Relaxed crystal structures

V13Re2 (P-1), relaxed in r2SCAN:
{"group": "P-1", "cell": {"a": 4.964, "b": 6.691, "c": 6.694, "alpha": 66.41, "beta": 81.97, "gamma": 82.04}, "sites": [["V", "1a", 0, 0, 0], ["V", "2i", 0.0655, 0.3999, 0.7341], ["V", "2i", 0.2011, 0.201, 0.1987], ["V", "2i", 0.2676, 0.5986, 0.9378], ["V", "2i", 0.3285, 0.9989, 0.6685], ["V", "2i", 0.4082, 0.3967, 0.3987], ["V", "2i", 0.4674, 0.8001, 0.1339], ["Re", "2i", 0.1348, 0.7974, 0.4667]]}

Fe13Pb2 (P-1), relaxed in r2SCAN:
{"group": "P-1", "cell": {"a": 4.898, "b": 6.718, "c": 6.73, "alpha": 67.08, "beta": 81.73, "gamma": 82.43}, "sites": [["Fe", "1a", 0, 0, 0], ["Fe", "2i", 0.1423, 0.8249, 0.4591], ["Fe", "2i", 0.1989, 0.1967, 0.2037], ["Fe", "2i", 0.3035, 0.6232, 0.9216], ["Fe", "2i", 0.3387, 0.005, 0.6659], ["Fe", "2i", 0.4233, 0.3838, 0.3985], ["Fe", "2i", 0.4502, 0.8158, 0.125], ["Pb", "2i", 0.0711, 0.4058, 0.7441]]}

Fe13Sn2 (P-1), relaxed in r2SCAN:
{"group": "P-1", "cell": {"a": 4.837, "b": 6.601, "c": 6.667, "alpha": 66.92, "beta": 81.56, "gamma": 82.21}, "sites": [["Fe", "1a", 0, 0, 0], ["Fe", "2i", 0.138, 0.8208, 0.4622], ["Fe", "2i", 0.1985, 0.2031, 0.1986], ["Fe", "2i", 0.2906, 0.6155, 0.9245], ["Fe", "2i", 0.3379, 0.0055, 0.667], ["Fe", "2i", 0.4236, 0.3906, 0.3971], ["Fe", "2i", 0.4504, 0.8099, 0.1277], ["Sn", "2i", 0.0699, 0.4034, 0.7395]]}

Fe3Pb (Pmmn), relaxed in r2SCAN:
{"group": "Pmmn", "origin": 2, "cell": {"a": 4.37, "b": 5.41, "c": 5.225}, "sites": [["Fe", "2a", 0.25, 0.25, 0.2469], ["Fe", "4e", 0.25, 0.5099, 0.8688], ["Pb", "2b", 0.25, 0.75, 0.3756]]}
